Relaxed structures: Cmmm Nb5B6(010) on I4/mmm Pt2Si(100)

7 cells of Nb5B6(010) on 3 of Pt2Si(100), with [10-2] along [011]; the film is strained by +0.7% and −4.0% in the plane and +0.9% along its normal. The learned potential PET-MAD placed the film on the substrate, for up to three pairs of terminations. DFT then relaxed up to 6 Å on each side of the interface, with the rest of the substrate held and the rest of the film rigid, and the same atoms of each slab alone.

The interface (84 B, 70 Nb, 36 Pt and 18 Si atoms), relaxed in r2SCAN+rVV10:
208
Lattice="3.9379 5.9544 0 -7.8758 5.9544 0 0 0 48" pbc="T T F"
Si -1.97 2.977 7.423
Si 1.968 2.977 7.423
Si -1.97 8.932 7.423
Pt -0.002 1.57 7.496
Pt -3.94 4.379 7.501
Pt -0.002 4.379 7.501
Pt -3.94 7.525 7.496
Pt -0.002 7.525 7.496
Pt -3.94 10.334 7.501
Si 0 0.001 9.317
Si -3.938 5.956 9.317
Si 0 5.956 9.317
Pt -5.908 4.484 9.44
Pt -1.97 4.484 9.44
Pt 1.968 4.484 9.44
Pt -5.907 7.427 9.438
Pt -1.969 7.427 9.438
Pt 1.968 7.427 9.438
Pt 0 1.481 11.378
Si -1.968 2.978 11.37
Si 1.97 2.978 11.37
Pt -3.938 4.475 11.378
Pt -0.001 4.475 11.378
Pt -3.938 7.436 11.378
Pt 0 7.436 11.378
Si -1.968 8.933 11.37
Pt -3.938 10.429 11.378
Pt -1.963 1.545 13.347
Pt 1.949 4.431 13.334
Si -3.934 5.957 13.333
Pt -1.943 7.447 13.337
Pt -1.999 10.434 13.337
Pt -1.943 4.491 13.359
Si 3.876 5.938 13.367
Si 0.045 5.993 13.371
Pt -5.943 7.416 13.351
Si -1.966 8.954 15.224
Pt -0.084 1.415 15.337
Si 1.877 2.907 15.337
Pt -3.949 4.525 15.302
Pt 0.046 4.567 15.327
Pt -3.934 7.434 15.283
Pt -4.056 10.347 15.325
Si -1.902 3.072 15.419
Pt 0.141 7.551 15.362
Pt -1.893 4.887 17.197
Pt -6.013 7.205 17.218
Pt -1.87 7.637 17.235
Pt -2.073 10.37 17.225
Si -3.971 6.015 17.289
Pt 1.847 4.14 17.443
Si 3.726 5.804 17.401
Si 0.195 6.19 17.391
Pt -1.478 2.183 17.699
Nb 0.142 8.562 19.393
Nb -4.213 9.45 19.434
Nb 0.757 1.83 19.506
Nb -0.821 4.323 19.501
Nb 1.886 6.047 19.527
Nb -5.367 5.264 19.582
Nb -2.614 6.835 19.582
B -1.486 2.227 20.365
B 1.365 3.913 20.405
B -3.179 4.743 20.417
B -0.348 6.477 20.404
B -4.802 7.352 20.429
B -2.03 9.024 20.399
B -3.705 11.583 20.389
B -0.629 0.952 21.291
B -2.319 3.487 21.277
B 0.509 5.197 21.316
B -1.188 7.75 21.302
B -5.667 8.611 21.298
B -2.866 10.304 21.293
B -3.993 6.049 21.385
Nb -0.063 3.07 22.127
Nb -4.56 3.906 22.127
Nb 2.764 4.778 22.102
Nb -1.742 5.606 22.132
Nb -6.253 6.492 22.131
Nb 1.059 7.33 22.106
Nb -3.429 8.191 22.139
Nb -0.626 0.947 23.994
Nb -2.306 3.497 23.999
Nb 0.508 5.201 23.992
Nb -3.995 6.051 23.992
Nb -1.182 7.751 23.991
Nb -5.685 8.608 24
Nb -2.871 10.307 23.994
B -0.058 3.074 24.743
B -4.559 3.925 24.743
B 2.755 4.775 24.743
B -1.746 5.626 24.743
B -6.246 6.477 24.743
B 1.067 7.327 24.743
B -3.433 8.178 24.743
B 0.786 1.799 25.702
B -0.902 4.351 25.702
B -5.402 5.201 25.702
B 1.911 6.052 25.702
B -2.589 6.903 25.702
B 0.223 8.604 25.702
B -4.277 9.454 25.702
Nb -1.463 2.225 26.614
Nb 1.35 3.926 26.614
Nb -3.151 4.777 26.614
Nb -0.338 6.478 26.614
Nb -4.838 7.329 26.614
Nb -2.026 9.03 26.614
Nb -3.713 11.582 26.614
B 0.786 1.799 27.525
B -0.902 4.351 27.525
B -5.402 5.201 27.525
B 1.911 6.052 27.525
B -2.589 6.903 27.525
B 0.223 8.604 27.525
B -4.277 9.454 27.525
B -0.058 3.075 28.484
B -4.558 3.925 28.484
B 2.755 4.776 28.484
B -1.746 5.627 28.484
B -6.246 6.477 28.484
B 1.067 7.328 28.484
B -3.433 8.178 28.484
Nb -0.621 0.948 29.236
Nb -2.309 3.5 29.236
Nb 0.504 5.201 29.236
Nb -3.996 6.052 29.236
Nb -1.184 7.753 29.236
Nb -5.684 8.604 29.236
Nb -2.871 10.305 29.236
Nb -0.059 3.075 31.07
Nb -4.56 3.926 31.07
Nb 2.753 4.776 31.07
Nb -1.747 5.627 31.07
Nb -6.247 6.478 31.07
Nb 1.066 7.328 31.07
Nb -3.435 8.179 31.07
B -0.621 0.948 31.843
B -2.308 3.5 31.843
B 0.504 5.201 31.843
B -3.996 6.052 31.843
B -1.183 7.753 31.843
B -5.684 8.604 31.843
B -2.871 10.305 31.843
B -1.464 2.224 32.863
B 1.348 3.925 32.863
B -3.152 4.776 32.863
B -0.339 6.477 32.863
B -4.84 7.328 32.863
B -2.027 9.029 32.863
B -3.715 11.581 32.863
Nb 0.785 1.798 33.637
Nb -0.902 4.35 33.637
Nb -5.403 5.2 33.637
Nb 1.91 6.051 33.637
Nb -2.59 6.902 33.637
Nb 0.223 8.603 33.637
Nb -4.278 9.454 33.637
Nb -1.466 2.224 35.471
Nb 1.347 3.925 35.471
Nb -3.154 4.776 35.471
Nb -0.341 6.477 35.471
Nb -4.841 7.328 35.471
Nb -2.028 9.029 35.471
Nb -3.716 11.581 35.471
B 0.785 1.799 36.215
B -0.903 4.351 36.215
B -5.404 5.201 36.215
B 1.91 6.052 36.215
B -2.591 6.903 36.215
B 0.222 8.604 36.215
B -4.278 9.455 36.215
B -0.061 3.076 37.166
B -4.561 3.926 37.166
B 2.752 4.777 37.166
B -1.748 5.627 37.166
B -6.249 6.478 37.166
B 1.064 7.329 37.166
B -3.436 8.179 37.166
Nb -0.621 0.949 38.075
Nb -2.309 3.501 38.075
Nb 0.504 5.202 38.075
Nb -3.997 6.053 38.075
Nb -1.184 7.754 38.075
Nb -5.684 8.605 38.075
Nb -2.872 10.306 38.075
B -0.061 3.075 38.988
B -4.561 3.926 38.988
B 2.752 4.777 38.988
B -1.748 5.627 38.988
B -6.249 6.478 38.988
B 1.064 7.328 38.988
B -3.436 8.179 38.988
B 0.783 1.798 39.922
B -0.904 4.35 39.922
B -5.405 5.201 39.922
B 1.908 6.051 39.922
B -2.592 6.902 39.922
B 0.221 8.603 39.922
B -4.28 9.454 39.922
Nb -1.465 2.224 40.649
Nb 1.348 3.926 40.649
Nb -3.153 4.776 40.649
Nb -0.34 6.478 40.649
Nb -4.841 7.328 40.649
Nb -2.028 9.03 40.649
Nb -3.716 11.581 40.649

The strained slab of Cmmm Nb5B6(010) alone (84 B and 70 Nb atoms), relaxed in r2SCAN+rVV10:
154
Lattice="3.9379 5.9544 0 -7.8758 5.9544 0 0 0 34.56" pbc="T T F"
Nb 0.743 1.82 6.72
Nb -0.945 4.372 6.72
Nb -5.445 5.223 6.72
Nb 1.868 6.073 6.72
Nb -2.633 6.924 6.72
Nb 0.18 8.626 6.72
Nb -4.321 9.476 6.72
B -1.508 2.246 7.509
B 1.305 3.947 7.509
B -3.195 4.798 7.509
B -0.382 6.499 7.509
B -4.883 7.349 7.509
B -2.07 9.051 7.509
B -3.758 11.603 7.509
B -0.664 0.969 8.439
B -2.351 3.521 8.439
B 0.461 5.223 8.438
B -4.039 6.073 8.439
B -1.226 7.775 8.438
B -5.727 8.625 8.439
B -2.914 10.326 8.438
Nb -0.101 3.096 9.255
Nb -4.602 3.947 9.255
Nb 2.712 4.797 9.255
Nb -1.789 5.648 9.255
Nb -6.289 6.499 9.255
Nb 1.024 7.349 9.255
Nb -3.476 8.2 9.255
Nb -0.664 0.97 11.137
Nb -2.351 3.521 11.137
Nb 0.461 5.223 11.137
Nb -4.039 6.073 11.137
Nb -1.226 7.775 11.137
Nb -5.727 8.625 11.137
Nb -2.914 10.326 11.137
B -0.101 3.096 11.88
B -4.602 3.947 11.88
B 2.711 4.797 11.88
B -1.789 5.648 11.88
B -6.29 6.498 11.88
B 1.024 7.349 11.88
B -3.477 8.2 11.88
B 0.743 1.821 12.838
B -0.945 4.373 12.838
B -5.445 5.223 12.838
B 1.868 6.074 12.838
B -2.633 6.925 12.838
B 0.18 8.626 12.838
B -4.32 9.476 12.838
Nb -1.506 2.247 13.75
Nb 1.306 3.948 13.75
Nb -3.194 4.799 13.75
Nb -0.381 6.5 13.75
Nb -4.882 7.35 13.75
Nb -2.069 9.052 13.75
Nb -3.757 11.604 13.75
B 0.743 1.821 14.661
B -0.945 4.373 14.661
B -5.445 5.223 14.661
B 1.868 6.074 14.661
B -2.632 6.924 14.661
B 0.18 8.626 14.661
B -4.32 9.476 14.661
B -0.101 3.097 15.62
B -4.602 3.947 15.62
B 2.712 4.798 15.62
B -1.789 5.649 15.62
B -6.289 6.499 15.62
B 1.024 7.35 15.62
B -3.477 8.2 15.62
Nb -0.664 0.97 16.372
Nb -2.352 3.522 16.372
Nb 0.461 5.223 16.372
Nb -4.04 6.073 16.372
Nb -1.227 7.775 16.372
Nb -5.727 8.625 16.372
Nb -2.915 10.327 16.372
Nb -0.103 3.097 18.206
Nb -4.603 3.948 18.206
Nb 2.71 4.798 18.206
Nb -1.79 5.649 18.206
Nb -6.291 6.5 18.206
Nb 1.022 7.35 18.206
Nb -3.478 8.201 18.206
B -0.664 0.97 18.979
B -2.352 3.522 18.979
B 0.461 5.223 18.979
B -4.039 6.074 18.979
B -1.226 7.775 18.979
B -5.727 8.626 18.979
B -2.914 10.327 18.979
B -1.508 2.246 20
B 1.305 3.947 20
B -3.196 4.798 20
B -0.383 6.499 20
B -4.883 7.35 20
B -2.07 9.051 20
B -3.758 11.603 20
Nb 0.742 1.82 20.774
Nb -0.946 4.372 20.774
Nb -5.446 5.222 20.774
Nb 1.867 6.073 20.774
Nb -2.633 6.924 20.774
Nb 0.179 8.625 20.774
Nb -4.321 9.476 20.774
Nb -1.509 2.246 22.607
Nb 1.304 3.947 22.607
Nb -3.197 4.798 22.607
Nb -0.384 6.499 22.607
Nb -4.884 7.35 22.607
Nb -2.072 9.051 22.607
Nb -3.759 11.603 22.607
B 0.741 1.821 23.351
B -0.946 4.373 23.351
B -5.447 5.223 23.351
B 1.866 6.074 23.351
B -2.634 6.925 23.351
B 0.179 8.626 23.351
B -4.322 9.477 23.351
B -0.104 3.098 24.302
B -4.604 3.948 24.302
B 2.709 4.799 24.302
B -1.792 5.649 24.302
B -6.292 6.5 24.302
B 1.021 7.351 24.302
B -3.479 8.201 24.302
Nb -0.665 0.971 25.212
Nb -2.352 3.523 25.212
Nb 0.46 5.224 25.212
Nb -4.04 6.075 25.212
Nb -1.227 7.776 25.212
Nb -5.728 8.627 25.212
Nb -2.915 10.328 25.212
B -0.104 3.097 26.124
B -4.605 3.948 26.124
B 2.709 4.798 26.124
B -1.792 5.649 26.124
B -6.292 6.5 26.124
B 1.021 7.35 26.124
B -3.479 8.201 26.124
B 0.74 1.82 27.059
B -0.948 4.372 27.059
B -5.448 5.223 27.059
B 1.865 6.073 27.059
B -2.635 6.924 27.059
B 0.177 8.625 27.059
B -4.323 9.476 27.059
Nb -1.509 2.246 27.785
Nb 1.304 3.948 27.785
Nb -3.196 4.798 27.785
Nb -0.383 6.5 27.785
Nb -4.884 7.35 27.785
Nb -2.071 9.051 27.785
Nb -3.759 11.603 27.785

The interface (84 B, 70 Nb, 36 Pt and 18 Si atoms), relaxed in r2SCAN+rVV10:
208
Lattice="3.9379 5.9544 0 -7.8758 5.9544 0 0 0 48" pbc="T T F"
Si -1.97 2.977 7.426
Si 1.968 2.977 7.426
Si -1.97 8.932 7.426
Pt -0.002 1.57 7.498
Pt -3.94 4.379 7.503
Pt -0.002 4.379 7.503
Pt -3.94 7.525 7.498
Pt -0.002 7.525 7.498
Pt -3.94 10.334 7.503
Si 0 0.001 9.32
Si -3.938 5.956 9.32
Si 0 5.956 9.32
Pt -5.908 4.484 9.442
Pt -1.97 4.484 9.442
Pt 1.968 4.484 9.442
Pt -5.907 7.427 9.441
Pt -1.969 7.427 9.441
Pt 1.968 7.427 9.441
Pt 0 1.481 11.381
Si -1.968 2.978 11.372
Si 1.97 2.978 11.372
Pt -3.938 4.475 11.381
Pt -0.001 4.475 11.381
Pt -3.938 7.436 11.381
Pt 0 7.436 11.381
Si -1.968 8.933 11.372
Pt -3.938 10.429 11.381
Pt -1.987 4.433 13.328
Pt 1.945 4.47 13.34
Si -7.869 5.957 13.336
Pt -5.879 7.45 13.346
Pt -1.961 7.504 13.347
Pt -5.881 4.497 13.362
Si -0.058 5.939 13.362
Si -3.888 5.997 13.372
Pt 1.939 7.41 13.352
Si 1.981 2.998 15.245
Pt 0.013 1.473 15.297
Si -2.05 2.903 15.327
Pt -0.104 4.39 15.304
Pt -3.883 4.567 15.321
Pt -0.079 7.38 15.33
Pt -3.95 10.49 15.311
Pt -3.788 7.557 15.364
Si -1.899 9.04 15.419
Pt 1.851 4.436 17.227
Pt -5.819 4.896 17.201
Pt 1.862 7.226 17.225
Si -0.039 0.056 17.311
Pt -5.784 7.642 17.257
Pt -2.036 4.17 17.405
Si -0.225 5.846 17.368
Si -3.723 6.175 17.381
Pt -1.513 8.141 17.68
Nb -3.799 8.539 19.419
Nb -0.318 3.485 19.454
Nb -4.805 4.31 19.529
Nb -2.076 6.033 19.546
Nb 0.74 7.754 19.528
Nb 2.491 5.236 19.591
Nb -6.577 6.832 19.59
B -0.892 1.382 20.415
B 1.888 3.056 20.391
B -2.604 3.896 20.394
B 0.209 5.608 20.383
B -4.306 6.461 20.4
B -1.508 8.159 20.366
B -3.195 10.677 20.404
B -1.753 2.639 21.248
B 1.045 4.328 21.247
B -2.344 9.422 21.236
B -0.074 0.078 21.314
B -3.45 5.181 21.271
B -0.65 6.889 21.253
B -5.141 7.742 21.254
Nb 0.492 2.214 22.219
Nb -4.023 3.054 22.216
Nb -1.208 4.758 22.189
Nb -5.701 5.599 22.212
Nb 1.604 6.468 22.212
Nb -2.893 7.312 22.198
Nb -4.582 9.853 22.21
B -0.079 0.078 23.132
B -1.764 2.636 23.125
B 1.046 4.335 23.122
B -3.453 5.181 23.123
B -0.648 6.885 23.119
B -5.143 7.734 23.122
B -2.335 9.429 23.122
B -0.927 1.356 24.073
B 1.89 3.057 24.072
B -2.609 3.909 24.062
B 0.197 5.609 24.063
B -4.299 6.459 24.065
B -1.49 8.158 24.062
B -3.172 10.709 24.073
Nb -0.361 3.481 24.841
Nb -4.862 4.332 24.841
Nb 2.452 5.183 24.841
Nb -2.049 6.033 24.841
Nb -6.549 6.884 24.841
Nb 0.764 7.735 24.841
Nb -3.736 8.585 24.841
Nb -0.924 1.356 26.674
Nb 1.888 3.057 26.674
Nb -2.612 3.907 26.674
Nb 0.201 5.609 26.674
Nb -4.3 6.459 26.674
Nb -1.487 8.161 26.674
Nb -3.175 10.713 26.674
B -0.361 3.482 27.447
B -4.861 4.332 27.447
B 2.452 5.183 27.447
B -2.048 6.034 27.447
B -6.549 6.884 27.447
B 0.764 7.735 27.447
B -3.736 8.585 27.447
B 0.483 2.206 28.468
B -4.017 3.056 28.468
B -1.204 4.758 28.468
B -5.705 5.608 28.468
B 1.608 6.459 28.468
B -2.892 7.309 28.468
B -4.58 9.861 28.468
Nb -0.08 0.078 29.242
Nb -1.767 2.63 29.242
Nb 1.045 4.332 29.242
Nb -3.455 5.182 29.242
Nb -0.642 6.883 29.242
Nb -5.143 7.734 29.242
Nb -2.33 9.435 29.242
Nb 0.482 2.206 31.075
Nb -4.019 3.057 31.075
Nb -1.206 4.758 31.075
Nb -5.706 5.608 31.075
Nb 1.607 6.459 31.075
Nb -2.893 7.31 31.075
Nb -4.581 9.861 31.075
B -0.079 0.078 31.827
B -1.767 2.63 31.827
B 1.046 4.332 31.827
B -3.455 5.182 31.827
B -0.642 6.884 31.827
B -5.142 7.734 31.827
B -2.329 9.435 31.827
B -0.923 1.355 32.786
B 1.89 3.056 32.786
B -2.611 3.907 32.786
B 0.202 5.608 32.786
B -4.298 6.459 32.786
B -1.485 8.16 32.786
B -3.173 10.712 32.786
Nb -0.359 3.482 33.698
Nb -4.86 4.333 33.698
Nb 2.454 5.184 33.698
Nb -2.047 6.034 33.698
Nb -6.547 6.885 33.698
Nb 0.766 7.736 33.698
Nb -3.735 8.586 33.698
B -0.923 1.355 34.609
B 1.89 3.056 34.609
B -2.61 3.907 34.609
B 0.202 5.608 34.609
B -4.298 6.459 34.609
B -1.485 8.16 34.609
B -3.173 10.712 34.609
B -0.079 0.079 35.568
B -1.767 2.631 35.568
B 1.046 4.332 35.568
B -3.454 5.183 35.568
B -0.642 6.884 35.568
B -5.142 7.735 35.568
B -2.329 9.436 35.568
Nb 0.483 2.206 36.311
Nb -4.018 3.057 36.311
Nb -1.205 4.758 36.311
Nb -5.705 5.609 36.311
Nb 1.608 6.46 36.311
Nb -2.893 7.31 36.311
Nb -4.58 9.862 36.311
Nb -0.078 0.079 38.149
Nb -1.766 2.631 38.149
Nb 1.047 4.332 38.149
Nb -3.454 5.183 38.149
Nb -0.641 6.884 38.149
Nb -5.141 7.735 38.149
Nb -2.328 9.436 38.149
B 0.483 2.206 38.932
B -4.017 3.057 38.932
B -1.204 4.758 38.932
B -5.705 5.608 38.932
B 1.609 6.459 38.932
B -2.892 7.31 38.932
B -4.58 9.862 38.932
B -0.361 3.481 39.889
B -4.861 4.332 39.889
B 2.452 5.182 39.889
B -2.049 6.033 39.889
B -6.549 6.883 39.889
B 0.764 7.734 39.889
B -3.736 8.585 39.889
Nb -0.922 1.355 40.671
Nb 1.891 3.057 40.671
Nb -2.609 3.907 40.671
Nb 0.203 5.609 40.671
Nb -4.297 6.459 40.671
Nb -1.484 8.161 40.671
Nb -3.172 10.713 40.671

The strained slab of Cmmm Nb5B6(010) alone (84 B and 70 Nb atoms), relaxed in r2SCAN+rVV10:
154
Lattice="3.9379 5.9544 0 -7.8758 5.9544 0 0 0 34.56" pbc="T T F"
Nb -0.384 3.502 6.73
Nb -4.885 4.352 6.73
Nb 2.429 5.203 6.73
Nb -2.071 6.054 6.73
Nb -6.572 6.904 6.73
Nb 0.741 7.755 6.73
Nb -3.759 8.606 6.73
B -0.947 1.375 7.465
B 1.866 3.076 7.465
B -2.634 3.927 7.465
B 0.178 5.628 7.465
B -4.322 6.479 7.465
B -1.509 8.18 7.465
B -3.197 10.732 7.465
B -0.103 0.099 8.367
B -1.791 2.651 8.366
B 1.022 4.352 8.367
B -3.478 5.203 8.366
B -0.665 6.904 8.367
B -5.166 7.755 8.367
B -2.353 9.456 8.367
Nb 0.46 2.226 9.318
Nb -4.041 3.077 9.318
Nb -1.228 4.778 9.318
Nb -5.729 5.629 9.318
Nb 1.585 6.479 9.318
Nb -2.916 7.33 9.318
Nb -4.603 9.882 9.318
B -0.103 0.099 10.232
B -1.791 2.651 10.232
B 1.022 4.353 10.232
B -3.478 5.203 10.232
B -0.666 6.904 10.232
B -5.166 7.755 10.232
B -2.353 9.456 10.232
B -0.947 1.375 11.169
B 1.866 3.077 11.169
B -2.634 3.927 11.169
B 0.178 5.629 11.169
B -4.322 6.479 11.169
B -1.509 8.181 11.169
B -3.197 10.732 11.169
Nb -0.384 3.502 11.954
Nb -4.885 4.353 11.954
Nb 2.429 5.203 11.954
Nb -2.072 6.054 11.954
Nb -6.572 6.904 11.954
Nb 0.741 7.755 11.954
Nb -3.759 8.606 11.954
Nb -0.947 1.376 13.788
Nb 1.865 3.077 13.788
Nb -2.635 3.928 13.788
Nb 0.178 5.629 13.788
Nb -4.323 6.48 13.788
Nb -1.51 8.181 13.788
Nb -3.197 10.733 13.788
B -0.384 3.502 14.561
B -4.884 4.353 14.561
B 2.429 5.203 14.561
B -2.071 6.054 14.561
B -6.572 6.905 14.561
B 0.741 7.755 14.561
B -3.759 8.606 14.561
B 0.46 2.226 15.582
B -4.04 3.077 15.582
B -1.227 4.778 15.582
B -5.728 5.629 15.582
B 1.585 6.479 15.582
B -2.915 7.33 15.582
B -4.603 9.882 15.582
Nb -0.103 0.099 16.355
Nb -1.79 2.651 16.355
Nb 1.022 4.352 16.355
Nb -3.478 5.203 16.355
Nb -0.665 6.904 16.355
Nb -5.166 7.754 16.355
Nb -2.353 9.456 16.355
Nb 0.459 2.226 18.189
Nb -4.042 3.077 18.189
Nb -1.229 4.778 18.189
Nb -5.729 5.629 18.189
Nb 1.584 6.479 18.189
Nb -2.916 7.33 18.189
Nb -4.604 9.882 18.189
B -0.102 0.099 18.941
B -1.79 2.651 18.941
B 1.023 4.352 18.941
B -3.478 5.203 18.941
B -0.665 6.904 18.941
B -5.165 7.755 18.941
B -2.353 9.456 18.941
B -0.946 1.376 19.9
B 1.867 3.077 19.9
B -2.634 3.928 19.9
B 0.179 5.629 19.9
B -4.321 6.479 19.9
B -1.508 8.181 19.9
B -3.196 10.733 19.9
Nb -0.382 3.503 20.811
Nb -4.883 4.354 20.811
Nb 2.431 5.204 20.811
Nb -2.07 6.055 20.811
Nb -6.57 6.905 20.811
Nb 0.743 7.756 20.811
Nb -3.758 8.607 20.811
B -0.946 1.376 21.722
B 1.867 3.077 21.722
B -2.633 3.928 21.722
B 0.179 5.629 21.722
B -4.321 6.479 21.722
B -1.508 8.181 21.722
B -3.196 10.733 21.722
B -0.102 0.1 22.682
B -1.79 2.652 22.682
B 1.023 4.353 22.682
B -3.477 5.203 22.682
B -0.665 6.905 22.682
B -5.165 7.755 22.682
B -2.352 9.457 22.682
Nb 0.46 2.227 23.425
Nb -4.041 3.077 23.425
Nb -1.228 4.779 23.425
Nb -5.728 5.629 23.425
Nb 1.585 6.48 23.425
Nb -2.916 7.331 23.425
Nb -4.603 9.883 23.425
Nb -0.101 0.099 25.263
Nb -1.789 2.651 25.263
Nb 1.024 4.353 25.263
Nb -3.477 5.203 25.263
Nb -0.664 6.904 25.263
Nb -5.164 7.755 25.263
Nb -2.351 9.456 25.263
B 0.461 2.227 26.045
B -4.04 3.077 26.045
B -1.227 4.778 26.045
B -5.728 5.629 26.045
B 1.586 6.48 26.045
B -2.915 7.33 26.045
B -4.603 9.882 26.045
B -0.384 3.501 27.003
B -4.884 4.352 27.003
B 2.429 5.203 27.003
B -2.072 6.053 27.003
B -6.572 6.904 27.003
B 0.741 7.754 27.003
B -3.759 8.605 27.003
Nb -0.945 1.376 27.784
Nb 1.868 3.077 27.784
Nb -2.632 3.928 27.784
Nb 0.18 5.629 27.784
Nb -4.32 6.48 27.784
Nb -1.507 8.181 27.784
Nb -3.195 10.733 27.784
